Relaxed structures: Fm-3m CsF(110) on I-42d CuInS2(101)

4 cells of CsF(110) on 3 of CuInS2(101), with [1-11] along [1-3-1]; the film is strained by +4.1% and −2.0% in the plane and +0.3% along its normal. The learned potential PET-MAD placed the film on the substrate, for up to three pairs of terminations. DFT then relaxed up to 6 Å on each side of the interface, with the rest of the substrate held and the rest of the film rigid, and the same atoms of each slab alone.

The interface (36 Cs, 30 Cu, 36 F, 30 In and 60 S atoms), relaxed in r2SCAN+rVV10:
192
Lattice="8.2456 6.1944 0 -8.2456 6.1944 0 0 0 56" pbc="T T F"
S 1.465 2.058 6.585
S -1.284 8.253 6.585
S 4.213 8.253 6.585
Cu -0.006 0.662 7.222
Cu -2.754 6.857 7.222
Cu 2.743 6.857 7.222
Cu 0.31 3.42 7.873
Cu -2.439 9.614 7.873
Cu 3.059 9.614 7.873
S -4.255 5.568 8.052
S 1.242 5.568 8.052
S 6.739 5.568 8.052
In -5.601 7.635 8.633
In -0.104 7.635 8.633
In 5.393 7.635 8.633
S -1.273 3.237 9.416
S 4.224 3.237 9.416
S 1.476 9.432 9.416
In -2.747 5.154 10.001
In 2.75 5.154 10.001
In 0.001 11.348 10.001
S -6.851 7.053 10.74
S -1.354 7.053 10.74
S 4.143 7.053 10.74
Cu 0.013 2.629 11.223
Cu -2.736 8.823 11.223
Cu 2.762 8.823 11.223
S -4.282 4.486 11.835
S 1.215 4.486 11.835
S -1.534 10.68 11.835
Cu -5.497 6.339 12.45
Cu 0 6.339 12.45
Cu 5.497 6.339 12.45
S -1.374 1.927 12.923
S -4.123 8.122 12.923
S 1.374 8.122 12.923
In -2.748 3.852 13.682
In 2.748 3.852 13.682
In 0 10.046 13.682
S -6.712 5.705 14.298
S -1.215 5.705 14.298
S 4.282 5.705 14.298
In 0 1.364 14.914
In -2.748 7.559 14.914
In 2.748 7.559 14.914
S -4.123 3.289 15.672
S 1.374 3.289 15.672
S -1.374 9.483 15.672
Cu -5.497 5.071 16.145
Cu 0 5.071 16.145
Cu 5.497 5.071 16.145
S -4.282 6.925 16.761
S 1.215 6.925 16.761
S 6.712 6.925 16.761
Cu -2.748 2.584 17.377
Cu 2.748 2.584 17.377
Cu 0 8.778 17.377
S -1.374 4.367 17.849
S 4.123 4.367 17.849
S 1.374 10.561 17.849
In 0 0.097 18.608
In -2.748 6.291 18.608
In 2.749 6.291 18.608
S 1.534 1.95 19.224
S -1.215 8.144 19.224
S 4.282 8.144 19.224
In 0 3.803 19.84
In -2.748 9.998 19.84
In 2.748 9.998 19.84
S -4.123 5.728 20.599
S 1.374 5.728 20.599
S 6.871 5.728 20.599
Cu -5.497 7.51 21.071
Cu 0 7.51 21.071
Cu 5.497 7.51 21.071
S -1.534 3.17 21.687
S 3.963 3.17 21.687
S 1.215 9.364 21.687
Cu -2.748 5.023 22.303
Cu 2.748 5.023 22.303
Cu 0 11.217 22.303
S -6.871 6.806 22.776
S -1.374 6.806 22.776
S 4.123 6.806 22.776
In 0 2.536 23.535
In -2.748 8.73 23.535
In 2.748 8.73 23.535
S -3.963 4.389 24.15
S 1.534 4.389 24.15
S -1.215 10.584 24.15
In -5.497 6.243 24.766
In 0 6.243 24.766
In 5.497 6.243 24.766
S -1.377 1.977 25.533
S -4.125 8.176 25.512
S 1.342 8.175 25.515
Cu 2.728 3.743 26.013
Cu -2.76 3.767 26.048
Cu -0.001 9.985 26.014
S -7.043 5.647 26.624
S -1.493 5.6 26.621
S 3.943 5.61 26.614
Cu -2.725 7.458 27.176
Cu -0.026 1.305 27.302
Cu 2.596 7.356 27.266
S 3.894 9.253 27.563
S -1.375 9.252 27.706
S 1.362 3.098 27.755
In 5.454 4.963 28.476
In -5.545 5.064 28.54
In 0.065 5.113 28.526
In -2.343 2.697 28.824
S -3.913 6.823 29.009
S 7.013 6.771 29.135
S 1.542 6.917 29.252
In 2.95 2.565 29.58
In 0.052 8.869 29.685
S -1.425 4.314 30.306
S 4.287 4.348 30.518
S 1.527 10.585 30.569
F 2.259 1.947 31.403
F -0.987 8.436 31.406
Cs 4.207 7.202 32.342
Cs -3.824 6.314 32.412
Cs -0.031 0.784 32.454
Cs 0.255 6.119 32.626
F -3.919 3.626 32.965
F 0.078 3.45 33.213
Cs -1.899 9.626 34.346
Cs 2.416 3.299 34.461
F 6.175 6.405 34.483
F 2.313 6.679 34.503
Cs 2.082 9.765 34.544
F -6.069 6.529 34.564
F -1.881 6.687 34.617
Cs -1.985 3.494 34.924
Cs 0.098 0.365 36.64
F 4.387 3.416 36.596
F 0.002 9.669 36.578
F 0.284 3.453 36.734
Cs 4.241 6.49 36.656
Cs -3.997 6.56 36.679
Cs 0.182 6.571 36.67
F -4.171 3.443 36.758
Cs -1.936 3.446 38.79
Cs 2.187 3.446 38.79
F -6.059 6.543 38.79
F -1.936 6.543 38.79
F 2.187 6.543 38.79
F 6.309 6.543 38.79
Cs -1.936 9.64 38.79
Cs 2.187 9.64 38.79
Cs 0.125 0.348 40.901
F -3.998 3.446 40.901
F 0.125 3.446 40.901
F 4.248 3.445 40.901
Cs -3.998 6.543 40.901
Cs 0.125 6.543 40.901
Cs 4.248 6.543 40.901
F 0.125 9.64 40.901
Cs -1.936 3.446 43.011
Cs 2.187 3.446 43.011
F -6.059 6.543 43.011
F -1.936 6.543 43.011
F 2.187 6.543 43.011
F 6.309 6.543 43.011
Cs -1.936 9.64 43.011
Cs 2.187 9.64 43.011
F -3.995 3.442 45.091
F 0.128 3.442 45.091
F 4.25 3.442 45.091
F 0.128 9.637 45.091
Cs 0.113 0.348 45.151
Cs -4.01 6.542 45.151
Cs 0.113 6.542 45.151
Cs 4.236 6.542 45.151
Cs -1.923 3.454 47.252
Cs 2.199 3.453 47.252
Cs -1.923 9.648 47.252
Cs 2.199 9.648 47.252
F -6.064 6.545 47.392
F -1.941 6.545 47.392
F 2.182 6.545 47.392
F 6.304 6.544 47.392
F -3.986 3.437 49.18
F 0.137 3.437 49.18
F 4.26 3.437 49.18
F 0.137 9.631 49.18
Cs 0.124 0.35 49.359
Cs -3.998 6.544 49.359
Cs 0.124 6.544 49.359
Cs 4.247 6.544 49.359

The strained slab of Fm-3m CsF(110) alone (36 Cs and 36 F atoms), relaxed in r2SCAN+rVV10:
72
Lattice="8.2456 6.1944 0 -8.2456 6.1944 0 0 0 30.24" pbc="T T F"
Cs 0.107 0.2 6.729
Cs 0.12 6.421 6.727
Cs -4.014 6.665 6.729
Cs 4.241 6.732 6.734
F 0.116 3.031 6.862
F -4.006 3.83 6.864
F 4.245 3.892 6.86
F 0.125 9.252 6.861
Cs 2.185 3.455 8.75
F -6.068 6.543 8.674
F -1.949 6.551 8.666
F 2.174 6.553 8.678
F 6.304 6.556 8.683
Cs -1.934 3.454 8.769
Cs -1.947 9.65 8.757
Cs 2.178 9.643 8.776
Cs 0.12 0.412 10.891
F -4.002 3.337 10.931
F 4.241 3.333 10.928
F 0.126 3.557 10.93
Cs -4.003 6.487 10.893
Cs 4.243 6.479 10.893
Cs 0.118 6.602 10.893
F 0.117 9.75 10.932
Cs -1.941 3.442 13.009
Cs 2.182 3.442 13.009
F -6.064 6.539 13.009
F -1.941 6.539 13.009
F 2.182 6.539 13.009
F 6.305 6.539 13.009
Cs -1.941 9.636 13.009
Cs 2.182 9.636 13.009
Cs 0.12 0.345 15.119
F -4.002 3.442 15.119
F 0.12 3.442 15.119
F 4.243 3.442 15.119
Cs -4.002 6.539 15.119
Cs 0.12 6.539 15.119
Cs 4.243 6.539 15.119
F 0.12 9.636 15.119
Cs -1.941 3.442 17.229
Cs 2.182 3.442 17.229
F -6.064 6.539 17.229
F -1.941 6.539 17.229
F 2.182 6.539 17.229
F 6.305 6.539 17.229
Cs -1.941 9.636 17.229
Cs 2.182 9.636 17.229
F -4 3.439 19.31
F 0.123 3.439 19.31
F 4.246 3.439 19.31
F 0.123 9.633 19.31
Cs 0.108 0.344 19.369
Cs -4.015 6.539 19.369
Cs 0.108 6.539 19.369
Cs 4.231 6.539 19.369
Cs -1.928 3.45 21.47
Cs 2.195 3.45 21.47
Cs -1.928 9.645 21.47
Cs 2.195 9.645 21.47
F -6.069 6.541 21.61
F -1.946 6.541 21.61
F 2.177 6.541 21.61
F 6.3 6.541 21.61
F -3.99 3.433 23.398
F 0.132 3.433 23.398
F 4.255 3.433 23.398
F 0.132 9.628 23.398
Cs 0.12 0.346 23.577
Cs -4.003 6.541 23.577
Cs 0.12 6.541 23.577
Cs 4.243 6.541 23.577

The interface (36 Cs, 30 Cu, 36 F, 30 In and 60 S atoms), relaxed in r2SCAN+rVV10:
192
Lattice="8.2456 6.1944 0 -8.2456 6.1944 0 0 0 56" pbc="T T F"
S -4.144 5.666 6.589
S 1.353 5.666 6.589
S 6.85 5.666 6.589
S -1.138 3.288 7.79
S 4.359 3.288 7.79
S 1.611 9.483 7.79
In -5.107 7.411 7.874
In 0.39 7.411 7.874
In 5.887 7.411 7.874
In -2.731 5.019 8.454
In 2.766 5.019 8.454
In 0.017 11.214 8.454
S -6.98 7.021 9.372
S -1.483 7.021 9.372
S 4.014 7.021 9.372
Cu -0.102 2.672 9.729
Cu -2.851 8.867 9.729
Cu 2.646 8.867 9.729
S -4.26 4.461 10.374
S 1.237 4.461 10.374
S -1.512 10.655 10.374
Cu -5.479 6.309 10.976
Cu 0.018 6.309 10.976
Cu 5.515 6.309 10.976
S -1.388 1.922 11.485
S -4.137 8.117 11.485
S 1.36 8.117 11.485
In -2.748 3.852 12.233
In 2.748 3.852 12.233
In 0 10.046 12.233
S -6.712 5.705 12.849
S -1.215 5.705 12.849
S 4.282 5.705 12.849
In 0 1.364 13.465
In -2.748 7.559 13.465
In 2.748 7.559 13.465
S -4.123 3.289 14.224
S 1.374 3.289 14.224
S -1.374 9.483 14.224
Cu -5.497 5.071 14.697
Cu 0 5.071 14.697
Cu 5.497 5.071 14.697
S -4.282 6.925 15.312
S 1.215 6.925 15.312
S 6.712 6.925 15.312
Cu -2.748 2.584 15.928
Cu 2.748 2.584 15.928
Cu 0 8.778 15.928
S -1.374 4.367 16.401
S 4.123 4.367 16.401
S 1.374 10.561 16.401
In 0 0.097 17.16
In -2.748 6.291 17.16
In 2.749 6.291 17.16
S 1.534 1.95 17.776
S -1.215 8.144 17.776
S 4.282 8.144 17.776
In 0 3.803 18.391
In -2.748 9.998 18.391
In 2.748 9.998 18.391
S -4.123 5.728 19.15
S 1.374 5.728 19.15
S 6.871 5.728 19.15
Cu -5.497 7.51 19.623
Cu 0 7.51 19.623
Cu 5.497 7.51 19.623
S -1.534 3.17 20.239
S 3.963 3.17 20.239
S 1.215 9.364 20.239
Cu -2.748 5.023 20.854
Cu 2.748 5.023 20.854
Cu 0 11.217 20.854
S -6.871 6.806 21.327
S -1.374 6.806 21.327
S 4.123 6.806 21.327
In 0 2.536 22.086
In -2.748 8.73 22.086
In 2.748 8.73 22.086
S -3.963 4.389 22.702
S 1.534 4.389 22.702
S -1.215 10.584 22.702
In -5.497 6.243 23.318
In 0 6.243 23.318
In 5.497 6.243 23.318
S -1.374 1.972 24.076
S -4.123 8.167 24.076
S 1.374 8.167 24.076
Cu -2.748 3.755 24.549
Cu 2.748 3.755 24.549
Cu 0 9.95 24.549
S -7.031 5.609 25.165
S -1.534 5.609 25.165
S 3.963 5.609 25.165
Cu 0.02 1.281 25.768
Cu -2.75 7.461 25.781
Cu 2.765 7.473 25.773
S -1.402 9.263 26.233
S 1.4 3.042 26.281
S 4.148 9.242 26.261
In -5.494 4.945 26.994
In 0.012 4.955 27.009
In 5.464 4.957 27.035
S -4.011 6.841 27.6
S 1.473 6.888 27.585
S 6.983 6.856 27.576
In -2.79 2.504 28.315
In -0.121 8.688 28.287
In 2.661 2.462 28.367
Cu 0.354 0.357 29.034
S 4.002 4.504 29.02
Cu -2.361 6.456 29.03
S 1.3 10.648 28.959
S -1.349 4.431 29.054
Cu 3.087 6.619 29.063
S -1.43 8.068 30.228
S 4.234 8.045 30.304
Cu 2.657 9.542 30.254
S 1.467 1.726 30.356
Cu -0.177 3.171 30.407
Cu -3.175 9.349 30.378
F -4.012 9.146 32.203
F 2.451 10.069 32.171
Cs -4.258 6.189 32.27
Cs -0.142 11.402 32.346
F -0.587 3.225 32.373
Cs 3.851 5.67 32.612
Cs -0.187 6.072 32.585
F -0.344 8.771 33.219
Cs 1.652 2.74 34.318
Cs -2.43 2.778 34.437
F -2.412 5.825 34.531
F 5.909 5.904 34.5
F -6.447 6.048 34.506
F 1.861 5.842 34.609
Cs 1.86 9.047 34.729
Cs -2.51 8.952 34.754
F -0.349 2.822 36.512
Cs -0.311 5.878 36.643
Cs -0.298 12.139 36.612
F 3.633 2.788 36.697
Cs -4.452 5.894 36.661
Cs 3.832 5.871 36.729
F 3.916 8.959 36.744
F -0.323 9.038 36.752
Cs -2.378 2.804 38.787
Cs 1.745 2.804 38.787
F -6.501 5.901 38.787
F -2.378 5.901 38.787
F 1.745 5.901 38.787
F 5.868 5.901 38.787
Cs -2.378 8.998 38.787
Cs 1.745 8.998 38.787
F -0.316 2.804 40.897
Cs -4.439 5.901 40.897
Cs -0.316 5.901 40.897
Cs 3.806 5.901 40.897
F -4.439 8.998 40.897
F -0.316 8.998 40.897
F 3.806 8.998 40.897
Cs -0.316 12.095 40.897
Cs -2.378 2.804 43.008
Cs 1.745 2.804 43.008
F -6.501 5.901 43.008
F -2.378 5.901 43.008
F 1.745 5.901 43.008
F 5.868 5.901 43.008
Cs -2.378 8.998 43.008
Cs 1.745 8.998 43.008
F -0.314 2.801 45.088
Cs -4.452 5.901 45.147
Cs -0.329 5.901 45.147
Cs 3.794 5.901 45.147
F -4.437 8.995 45.088
F -0.314 8.995 45.088
F 3.809 8.995 45.088
Cs -0.329 12.095 45.147
Cs -2.365 2.812 47.249
Cs 1.758 2.812 47.249
Cs -2.365 9.006 47.249
Cs 1.758 9.006 47.249
F -6.506 5.903 47.389
F -2.383 5.903 47.389
F 1.74 5.903 47.389
F 5.863 5.903 47.389
F -0.304 2.795 49.177
F -4.427 8.989 49.177
F -0.304 8.989 49.177
F 3.818 8.989 49.177
Cs -4.44 5.903 49.356
Cs -0.317 5.903 49.356
Cs 3.806 5.903 49.356
Cs -0.317 12.097 49.356
